Relaxed surfaces of Zr3NaTe6 (P-31m)

Miller indices refer to the conventional cell with roughly a = 7.0 Å, c = 7.8 Å. A slab's termination, or an adsorbate's site, needn't be the most stable one. Unless it was free, the lattice is the bulk crystal's, which may come from another functional.

A (0001) slab (4 Na, 24 Te and 12 Zr atoms), relaxed in r2SCAN:
40
Lattice="6.9897 0 0 0 12.1066 0 0 0 30.6439" pbc="T T F"
Na 0.013 0 7.762
Te 4.654 4.048 9.634
Te 1.158 6.053 9.634
Te 4.654 8.059 9.634
Te 4.636 0 9.656
Te 1.183 2.054 9.656
Te 1.183 10.053 9.656
Zr 0.018 0 11.439
Zr 3.522 2.06 11.415
Zr 6.964 4.075 11.399
Zr 3.478 6.053 11.397
Zr 6.964 8.031 11.399
Zr 3.522 10.047 11.415
Te 2.376 0 13.156
Te 5.827 2.043 13.176
Te 2.306 4.019 13.172
Te 5.83 6.053 13.192
Te 2.306 8.087 13.172
Te 5.827 10.063 13.176
Na 0.028 0 15.316
Na 3.467 6.053 15.328
Te 4.654 0 17.452
Te 1.188 2.034 17.472
Te 4.658 4.01 17.468
Te 1.118 6.053 17.487
Te 4.658 8.097 17.468
Te 1.188 10.072 17.472
Zr 0.017 0 19.247
Zr 3.52 1.978 19.245
Zr 6.963 3.993 19.229
Zr 3.477 6.053 19.205
Zr 6.963 8.113 19.229
Zr 3.52 10.129 19.245
Te 2.337 0 21.01
Te 5.83 2.006 21.01
Te 2.312 4 20.988
Te 5.849 6.053 20.988
Te 2.312 8.107 20.988
Te 5.83 10.101 21.01
Na 3.482 6.053 22.882

A (0001) slab (2 Na, 12 Te and 6 Zr atoms), relaxed in r2SCAN with the first 7 atoms held:
20
Lattice="6.9897 0 0 -3.4949 6.0533 0 0 0 28.4982" pbc="T T F"
Zr 0 0 11.411
Zr 3.495 2.018 11.411
Zr 0 4.036 11.411
Te 2.352 0 13.176
Te -1.176 2.037 13.176
Te 2.319 4.017 13.176
Na 0 0 15.322
Na 0 0 7.816
Te 4.616 0 9.622
Te 1.187 2.056 9.622
Te -2.308 3.998 9.622
Te 4.634 0 17.456
Te 1.178 2.04 17.456
Te -2.317 4.013 17.456
Zr 0 0 19.226
Zr 3.495 2.018 19.243
Zr 0 4.036 19.243
Te 2.325 0 20.975
Te -1.163 2.014 20.975
Te 2.332 4.039 20.975
